Relaxed structures: P31c Si3N4(10-10) on P4/nmm AgLaOS(001)

3 cells of Si3N4(10-10) on 8 of AgLaOS(001), with [1-210] along [100]; the film is strained by +4.7% and −3.8% in the plane and −0.3% along its normal. The learned potential PET-MAD placed the film on the substrate, for up to three pairs of terminations. DFT then relaxed up to 6 Å on each side of the interface, with the rest of the substrate held and the rest of the film rigid, and the same atoms of each slab alone.

The interface (32 Ag, 32 La, 144 N, 32 O, 32 S and 108 Si atoms), relaxed in r2SCAN+rVV10:
380
Lattice="8.1043 0 0 0 16.2085 0 0 0 51.2" pbc="T T F"
Ag 0.002 4.048 6.713
Ag 4.054 4.048 6.713
Ag 0.002 8.1 6.713
Ag 4.054 8.1 6.713
Ag 0.002 12.152 6.713
Ag 4.054 12.152 6.713
Ag 0.002 16.204 6.713
Ag 4.054 16.204 6.713
S 4.042 2.021 7.916
S 8.094 2.021 7.916
S 4.042 6.073 7.916
S 8.094 6.073 7.916
S 4.042 10.125 7.916
S 8.094 10.125 7.916
S 4.042 14.177 7.916
S 8.094 14.177 7.916
La 2.024 -0.001 9.565
La 6.076 -0.001 9.565
La 2.024 4.052 9.565
La 6.076 4.052 9.565
La 2.024 8.104 9.565
La 6.076 8.104 9.565
La 2.024 12.156 9.565
La 6.076 12.156 9.565
O 4.051 -0.001 10.756
O 8.103 -0.001 10.756
O 2.026 2.026 10.782
O 6.078 2.026 10.782
O 4.051 4.051 10.756
O 8.103 4.051 10.756
O 2.026 6.078 10.782
O 6.078 6.078 10.782
O 4.051 8.103 10.756
O 8.103 8.103 10.756
O 2.026 10.13 10.782
O 6.078 10.13 10.782
O 4.051 12.155 10.756
O 8.103 12.155 10.756
O 2.026 14.182 10.782
O 6.078 14.182 10.782
La 0 2.026 12.011
La 4.052 2.026 12.011
La 0 6.078 12.011
La 4.052 6.078 12.011
La 0 10.13 12.011
La 4.052 10.13 12.011
La 0 14.182 12.011
La 4.052 14.182 12.011
S 2.026 0 13.546
S 6.078 0 13.546
S 2.026 4.052 13.546
S 6.078 4.052 13.546
S 2.026 8.104 13.546
S 6.078 8.104 13.546
S 2.026 12.156 13.546
S 6.078 12.156 13.546
Ag 0 0 15.284
Ag 4.052 0 15.284
Ag 2.026 2.026 15.284
Ag 6.078 2.026 15.284
Ag 0 4.052 15.284
Ag 4.052 4.052 15.284
Ag 2.026 6.078 15.284
Ag 6.078 6.078 15.284
Ag 0 8.104 15.284
Ag 4.052 8.104 15.284
Ag 2.026 10.13 15.284
Ag 6.078 10.13 15.284
Ag 0 12.156 15.284
Ag 4.052 12.156 15.284
Ag 2.026 14.182 15.284
Ag 6.078 14.182 15.284
S 0 2.026 17.022
S 4.052 2.026 17.022
S 0 6.078 17.022
S 4.052 6.078 17.022
S 0 10.13 17.022
S 4.052 10.13 17.022
S 0 14.182 17.022
S 4.052 14.182 17.022
La 2.026 0 18.558
La 6.078 0 18.558
La 2.026 4.052 18.558
La 6.078 4.052 18.558
La 2.026 8.104 18.558
La 6.078 8.104 18.558
La 2.026 12.156 18.558
La 6.078 12.156 18.558
O 2.017 2.03 19.676
O 6.069 2.027 19.781
O 4.048 4.066 19.762
O 8.101 4.069 19.766
O 2.035 6.087 19.775
O 0.008 8.116 19.828
O 4.08 8.107 19.785
O 2.036 10.127 19.783
O 0.01 12.133 19.836
O 4.08 12.139 19.786
O 6.094 14.146 19.835
O 2.035 14.17 19.768
O 0.003 16.195 19.775
O 4.052 16.202 19.758
O 6.088 6.102 19.866
O 6.104 10.124 19.919
La 0.054 2.031 20.944
La 3.959 2.033 20.952
La 4.021 6.064 21.049
La 4.014 10.126 21.008
La 4.029 14.19 21.049
La 0.056 6.063 21.07
La 0.084 10.121 21.055
La 0.059 14.189 21.067
S 1.988 0.115 22.482
S 1.917 3.96 22.473
S 2.204 8.021 22.559
S 2.218 12.25 22.596
S 6.019 15.862 22.675
S 6.016 4.101 22.753
S 6.392 7.812 23.113
S 6.388 12.541 23.171
Ag 6.089 1.837 23.262
Ag 6.088 10.227 23.673
Ag 2.365 10.147 23.883
Ag 1.756 2.045 24.149
Ag 3.835 4.114 24.141
Ag 3.842 16.171 24.153
Ag 2.18 6.441 24.355
Ag 2.207 13.748 24.472
Si 6.694 7.761 25.228
Si 6.693 13.101 25.218
Si 6.803 2.385 25.394
N 7.123 14.736 25.724
N 7.108 9.383 25.768
N 7.184 3.959 25.87
N 1.91 4.767 25.877
N 1.879 15.325 25.949
N 7.792 1.201 26.048
N 7.658 6.623 26.05
N 1.839 9.979 25.987
N 5.132 13.314 26.041
N 5.183 2.524 26.085
N 5.146 7.918 26.062
N 7.674 12.012 26.077
Si 0.297 15.74 26.243
Si 0.315 5.059 26.266
Si 0.284 10.413 26.294
N 4.513 16.036 26.428
N 4.526 5.229 26.462
N 4.507 10.63 26.45
Si 5.641 9.434 26.725
Si 5.667 14.816 26.679
Si 5.683 4.062 26.754
Si 4.687 1.348 27.227
Si 2.915 5.044 27.221
Si 4.694 6.774 27.219
Si 2.905 10.408 27.199
Si 4.673 12.161 27.206
Si 2.9 15.784 27.217
N 3.051 1.246 27.834
Si 7.662 1.347 27.832
Si 7.621 6.786 27.814
N 3.049 12.064 27.844
Si 7.609 12.172 27.819
N 3.077 6.672 27.875
N 0.309 5.291 28.04
N 0.303 16.052 28.021
N 0.274 10.684 28.068
N 6.012 1.339 28.375
N 0.497 2.632 28.389
N 6.04 3.989 28.431
N 5.996 6.743 28.392
N 0.481 8.041 28.394
N 6.021 9.385 28.411
N 5.977 12.163 28.388
N 0.478 13.43 28.399
N 6.024 14.804 28.381
N 3.16 3.861 28.499
N 3.153 9.279 28.527
N 3.16 14.665 28.524
Si 2.196 2.414 28.805
Si 2.186 7.836 28.806
Si 2.181 13.21 28.801
Si 7.71 4.026 28.927
Si 7.683 9.42 28.935
Si 7.685 14.805 28.922
Si 4.644 3.997 29.444
Si 4.639 9.4 29.442
Si 4.652 14.791 29.435
Si 5.716 1.317 30.075
Si 5.711 6.728 30.082
Si 5.709 12.125 30.078
N 1.979 2.117 30.517
N 4.686 2.625 30.468
N 4.77 5.342 30.481
N 1.975 7.525 30.521
N 4.691 8.036 30.483
N 4.771 10.746 30.483
N 1.976 12.929 30.521
N 4.697 13.441 30.486
N 4.779 16.144 30.474
N 7.83 3.915 30.638
N 7.813 9.312 30.646
N 7.812 14.721 30.636
N 7.229 1.208 30.956
N 7.229 6.611 30.956
N 7.229 12.014 30.956
Si 0.365 2.4 31.205
Si 0.365 7.803 31.205
Si 0.365 13.206 31.205
Si 3.363 2.4 31.553
Si 3.363 7.803 31.553
Si 3.363 13.206 31.553
Si 7.414 5.102 31.805
Si 7.414 10.505 31.805
Si 7.414 15.908 31.805
Si 4.417 5.101 32.15
Si 4.417 10.504 32.15
Si 4.417 15.906 32.15
N 3.175 3.911 32.4
N 3.175 9.314 32.4
N 3.175 14.717 32.4
N 3.737 1.19 32.716
N 3.737 6.593 32.716
N 3.737 11.996 32.716
N 6.016 4.791 32.799
N 6.016 10.194 32.799
N 6.016 15.596 32.799
N 0.747 2.648 32.883
N 0.629 5.333 32.926
N 0.747 8.05 32.883
N 0.629 10.736 32.926
N 0.747 13.453 32.883
N 0.629 16.139 32.926
Si 1.682 4.031 33.304
Si 1.682 9.434 33.304
Si 1.682 14.836 33.304
Si 0.589 1.32 33.94
Si 0.589 6.723 33.94
Si 0.589 12.126 33.94
Si 3.647 1.332 34.437
Si 3.647 6.734 34.437
Si 3.647 12.137 34.437
Si 6.225 5.144 34.479
Si 6.225 10.546 34.479
Si 6.225 15.949 34.479
N 7.103 1.231 34.7
N 7.103 6.634 34.7
N 7.103 12.037 34.7
N 1.985 1.327 35.02
N 4.546 2.659 35.049
N 1.986 4.031 35.02
N 4.547 5.361 34.992
N 1.985 6.729 35.02
N 4.546 8.062 35.049
N 1.986 9.434 35.02
N 4.547 10.763 34.992
N 1.985 12.132 35.02
N 4.546 13.465 35.049
N 1.986 14.837 35.02
N 4.547 16.166 34.992
N 7.104 3.932 35.343
N 7.104 9.335 35.343
N 7.104 14.737 35.343
Si 6.224 2.443 35.563
Si 3.647 4.034 35.604
Si 6.224 7.846 35.563
Si 3.647 9.437 35.604
Si 6.224 13.249 35.563
Si 3.647 14.84 35.604
Si 0.59 4.023 36.1
Si 0.59 9.426 36.1
Si 0.59 14.828 36.1
Si 1.683 1.331 36.736
Si 1.683 6.733 36.736
Si 1.683 12.136 36.736
N 0.628 2.633 37.115
N 0.628 8.036 37.115
N 0.628 13.439 37.115
N 6.017 2.091 37.244
N 0.745 5.351 37.156
N 6.017 7.494 37.244
N 0.745 10.754 37.156
N 6.017 12.897 37.244
N 0.745 16.157 37.156
N 3.735 3.892 37.325
N 3.735 9.295 37.325
N 3.735 14.697 37.325
N 3.177 1.208 37.64
N 3.177 6.611 37.64
N 3.177 12.014 37.64
Si 4.418 2.4 37.889
Si 4.418 7.803 37.889
Si 4.418 13.206 37.889
Si 7.415 2.4 38.237
Si 7.415 7.803 38.237
Si 7.415 13.206 38.237
Si 3.362 5.102 38.489
Si 3.362 10.505 38.489
Si 3.362 15.908 38.489
Si 0.365 5.101 38.834
Si 0.365 10.504 38.834
Si 0.365 15.906 38.834
N 7.227 3.911 39.084
N 7.227 9.314 39.084
N 7.227 14.717 39.084
N 7.789 1.19 39.4
N 7.789 6.593 39.4
N 7.789 11.996 39.4
N 1.964 4.791 39.483
N 1.964 10.194 39.483
N 1.964 15.596 39.483
N 4.775 2.634 39.558
N 4.692 5.332 39.553
N 4.775 8.037 39.558
N 4.692 10.735 39.553
N 4.775 13.44 39.558
N 4.692 16.138 39.553
Si 5.707 4.019 39.949
Si 5.707 9.422 39.949
Si 5.707 14.825 39.949
Si 4.636 1.288 40.6
Si 4.636 6.69 40.6
Si 4.636 12.093 40.6
Si 7.675 1.273 41.101
Si 7.675 6.676 41.101
Si 7.675 12.079 41.101
Si 2.198 5.106 41.217
Si 2.198 10.508 41.217
Si 2.198 15.911 41.217
N 3.153 1.162 41.504
N 3.153 6.564 41.504
N 3.153 11.967 41.504
N 6.022 1.279 41.641
N 5.999 4.039 41.641
N 0.478 5.295 41.618
N 6.022 6.682 41.641
N 5.999 9.442 41.641
N 0.478 10.698 41.618
N 6.022 12.085 41.641
N 5.999 14.844 41.641
N 0.478 16.101 41.618
N 0.303 2.524 41.956
N 0.303 7.927 41.956
N 0.303 13.33 41.956
Si 7.645 3.996 42.133
Si 7.645 9.399 42.133
Si 7.645 14.802 42.133
N 3.059 3.945 42.164
N 3.059 9.348 42.164
N 3.059 14.75 42.164
Si 4.664 4.05 42.794
Si 4.664 9.453 42.794
Si 4.664 14.855 42.794
Si 2.917 2.28 42.87
Si 2.917 7.683 42.87
Si 2.917 13.086 42.87
Si 5.642 1.389 43.324
Si 5.642 6.792 43.324
Si 5.642 12.195 43.324
N 4.521 2.555 43.586
N 4.521 7.958 43.586
N 4.521 13.361 43.586
Si 0.399 2.252 43.742
Si 0.399 7.655 43.742
Si 0.399 13.058 43.742
N 7.752 3.86 43.94
N 7.752 9.262 43.94
N 7.752 14.665 43.94
N 5.193 5.213 43.958
N 5.193 10.616 43.958
N 5.193 16.019 43.958
N 1.908 1.836 44.095
N 1.908 7.239 44.095
N 1.908 12.642 44.095
N 7.148 1.303 44.263
N 7.148 6.706 44.263
N 7.148 12.108 44.263
Si 6.806 5.079 44.446
Si 6.806 10.482 44.446
Si 6.806 15.885 44.446

The strained slab of P31c Si3N4(10-10) alone (144 N and 108 Si atoms), relaxed in r2SCAN+rVV10:
252
Lattice="8.1043 0 0 0 16.2085 0 0 0 32" pbc="T T F"
Si 6.885 2.368 6.568
Si 6.885 7.771 6.568
Si 6.885 13.174 6.568
N 7.23 3.987 6.755
N 7.23 9.389 6.755
N 7.23 14.792 6.755
N 1.979 4.531 6.9
N 1.979 9.934 6.9
N 1.979 15.337 6.9
N 7.828 1.149 7.063
N 5.27 2.505 7.058
N 7.828 6.552 7.063
N 5.27 7.907 7.058
N 7.828 11.955 7.063
N 5.27 13.31 7.058
Si 0.471 4.953 7.272
Si 0.471 10.356 7.272
Si 0.471 15.759 7.272
N 4.599 5.25 7.42
N 4.599 10.653 7.42
N 4.599 16.056 7.42
Si 5.718 4.08 7.689
Si 5.718 9.483 7.689
Si 5.718 14.886 7.689
Si 2.991 4.972 8.126
Si 2.991 10.375 8.127
Si 2.991 15.778 8.127
Si 4.735 1.342 8.216
Si 4.735 6.744 8.216
Si 4.735 12.147 8.216
N 3.124 1.23 8.833
N 3.124 6.633 8.833
N 3.124 12.035 8.833
Si 7.707 1.295 8.875
Si 7.707 6.698 8.875
Si 7.707 12.101 8.875
N 0.365 5.218 9.051
N 0.366 10.621 9.051
N 0.366 16.024 9.051
N 6.062 1.325 9.379
N 0.546 2.589 9.388
N 6.092 3.967 9.375
N 6.062 6.728 9.379
N 0.546 7.991 9.388
N 6.092 9.37 9.375
N 6.062 12.131 9.379
N 0.546 13.394 9.388
N 6.092 14.772 9.375
N 3.238 3.844 9.478
N 3.238 9.247 9.478
N 3.238 14.65 9.478
Si 2.267 2.4 9.774
Si 2.267 7.803 9.774
Si 2.267 13.206 9.774
Si 7.746 3.965 9.918
Si 7.746 9.368 9.918
Si 7.747 14.771 9.917
Si 4.703 3.973 10.412
Si 4.703 9.376 10.412
Si 4.703 14.778 10.412
Si 5.767 1.3 11.07
Si 5.767 6.703 11.07
Si 5.767 12.105 11.07
N 2.038 2.107 11.496
N 4.755 2.614 11.463
N 4.837 5.316 11.461
N 2.038 7.509 11.496
N 4.755 8.017 11.463
N 4.837 10.719 11.461
N 2.038 12.912 11.496
N 4.755 13.419 11.463
N 4.837 16.122 11.461
N 7.866 3.882 11.626
N 7.866 9.284 11.626
N 7.866 14.687 11.625
N 7.29 1.183 11.936
N 7.29 6.586 11.936
N 7.29 11.989 11.936
Si 0.426 2.375 12.185
Si 0.426 7.778 12.185
Si 0.426 13.181 12.185
Si 3.424 2.376 12.533
Si 3.424 7.778 12.533
Si 3.424 13.181 12.533
Si 7.474 5.077 12.785
Si 7.474 10.48 12.785
Si 7.474 15.883 12.785
Si 4.478 5.076 13.13
Si 4.478 10.479 13.13
Si 4.478 15.882 13.13
N 3.236 3.886 13.38
N 3.236 9.289 13.38
N 3.236 14.692 13.38
N 3.797 1.166 13.696
N 3.797 6.568 13.696
N 3.797 11.971 13.696
N 6.077 4.766 13.779
N 6.077 10.169 13.779
N 6.077 15.572 13.779
N 0.807 2.623 13.863
N 0.689 5.309 13.906
N 0.807 8.026 13.863
N 0.689 10.711 13.906
N 0.807 13.428 13.863
N 0.689 16.114 13.906
Si 1.743 4.006 14.284
Si 1.743 9.409 14.284
Si 1.743 14.812 14.284
Si 0.649 1.295 14.92
Si 0.649 6.698 14.92
Si 0.649 12.101 14.92
Si 3.708 1.307 15.417
Si 3.708 6.71 15.417
Si 3.708 12.113 15.417
Si 6.285 5.119 15.459
Si 6.285 10.522 15.459
Si 6.285 15.925 15.459
N 7.163 1.206 15.68
N 7.163 6.609 15.68
N 7.163 12.012 15.68
N 2.046 1.302 16
N 4.607 2.634 16.029
N 2.046 4.006 16
N 4.607 5.336 15.972
N 2.046 6.704 16
N 4.607 8.037 16.029
N 2.046 9.409 16
N 4.607 10.739 15.972
N 2.046 12.107 16
N 4.607 13.44 16.029
N 2.046 14.812 16
N 4.607 16.141 15.972
N 7.164 3.907 16.323
N 7.164 9.31 16.323
N 7.164 14.713 16.323
Si 6.285 2.418 16.543
Si 6.285 7.821 16.543
Si 6.285 13.224 16.543
Si 3.708 4.009 16.584
Si 3.708 9.412 16.584
Si 3.708 14.815 16.584
Si 0.65 3.998 17.08
Si 0.65 9.401 17.08
Si 0.65 14.804 17.08
Si 1.743 1.306 17.716
Si 1.743 6.709 17.716
Si 1.743 12.111 17.716
N 0.689 2.608 18.095
N 0.806 5.326 18.136
N 0.689 8.011 18.095
N 0.806 10.729 18.136
N 0.689 13.414 18.095
N 0.806 16.132 18.136
N 6.077 2.066 18.224
N 6.077 7.469 18.224
N 6.077 12.872 18.224
N 3.795 3.867 18.305
N 3.795 9.27 18.305
N 3.795 14.673 18.305
N 3.237 1.183 18.62
N 3.237 6.586 18.62
N 3.237 11.989 18.62
Si 4.478 2.375 18.869
Si 4.478 7.778 18.869
Si 4.478 13.181 18.869
Si 7.476 2.376 19.217
Si 7.476 7.778 19.217
Si 7.476 13.181 19.217
Si 3.422 5.077 19.469
Si 3.422 10.48 19.469
Si 3.422 15.883 19.469
Si 0.426 5.076 19.814
Si 0.426 10.479 19.814
Si 0.426 15.882 19.814
N 7.288 3.886 20.064
N 7.288 9.289 20.064
N 7.288 14.692 20.064
N 7.849 1.166 20.38
N 7.849 6.568 20.38
N 7.849 11.971 20.38
N 4.835 2.609 20.538
N 2.024 4.766 20.463
N 4.753 5.307 20.533
N 4.835 8.012 20.538
N 2.024 10.169 20.463
N 4.753 10.71 20.533
N 4.835 13.415 20.538
N 2.024 15.572 20.463
N 4.753 16.113 20.533
Si 5.767 3.994 20.929
Si 5.767 9.397 20.929
Si 5.767 14.8 20.929
Si 4.697 1.263 21.58
Si 4.697 6.665 21.58
Si 4.697 12.068 21.58
Si 7.736 1.248 22.081
Si 7.736 6.651 22.081
Si 7.736 12.054 22.081
Si 2.259 5.081 22.197
Si 2.259 10.483 22.197
Si 2.259 15.886 22.197
N 3.214 1.137 22.484
N 3.214 6.54 22.484
N 3.214 11.942 22.484
N 6.082 1.254 22.621
N 6.059 4.014 22.621
N 0.539 5.271 22.598
N 6.082 6.657 22.621
N 6.059 9.417 22.621
N 0.539 10.674 22.598
N 6.082 12.06 22.621
N 6.059 14.82 22.621
N 0.539 16.076 22.598
N 0.363 2.499 22.936
N 0.363 7.902 22.936
N 0.363 13.305 22.936
N 3.119 3.92 23.144
Si 7.705 3.971 23.113
N 3.119 9.323 23.144
Si 7.705 9.374 23.113
N 3.119 14.725 23.144
Si 7.705 14.777 23.113
Si 4.725 4.025 23.774
Si 4.725 9.428 23.774
Si 4.725 14.831 23.774
Si 2.978 2.255 23.85
Si 2.978 7.658 23.85
Si 2.978 13.061 23.85
Si 5.703 1.365 24.304
Si 5.703 6.767 24.304
Si 5.703 12.17 24.304
N 4.582 2.53 24.566
N 4.582 7.933 24.566
N 4.582 13.336 24.566
Si 0.46 2.228 24.722
Si 0.46 7.631 24.722
Si 0.46 13.033 24.722
N 7.812 3.835 24.92
N 5.254 5.188 24.937
N 7.812 9.238 24.92
N 5.254 10.591 24.937
N 7.812 14.64 24.92
N 5.254 15.994 24.937
N 1.968 1.811 25.075
N 1.968 7.214 25.075
N 1.968 12.617 25.075
N 7.209 1.278 25.243
N 7.209 6.681 25.243
N 7.209 12.084 25.243
Si 6.867 5.054 25.426
Si 6.867 10.457 25.426
Si 6.867 15.86 25.426
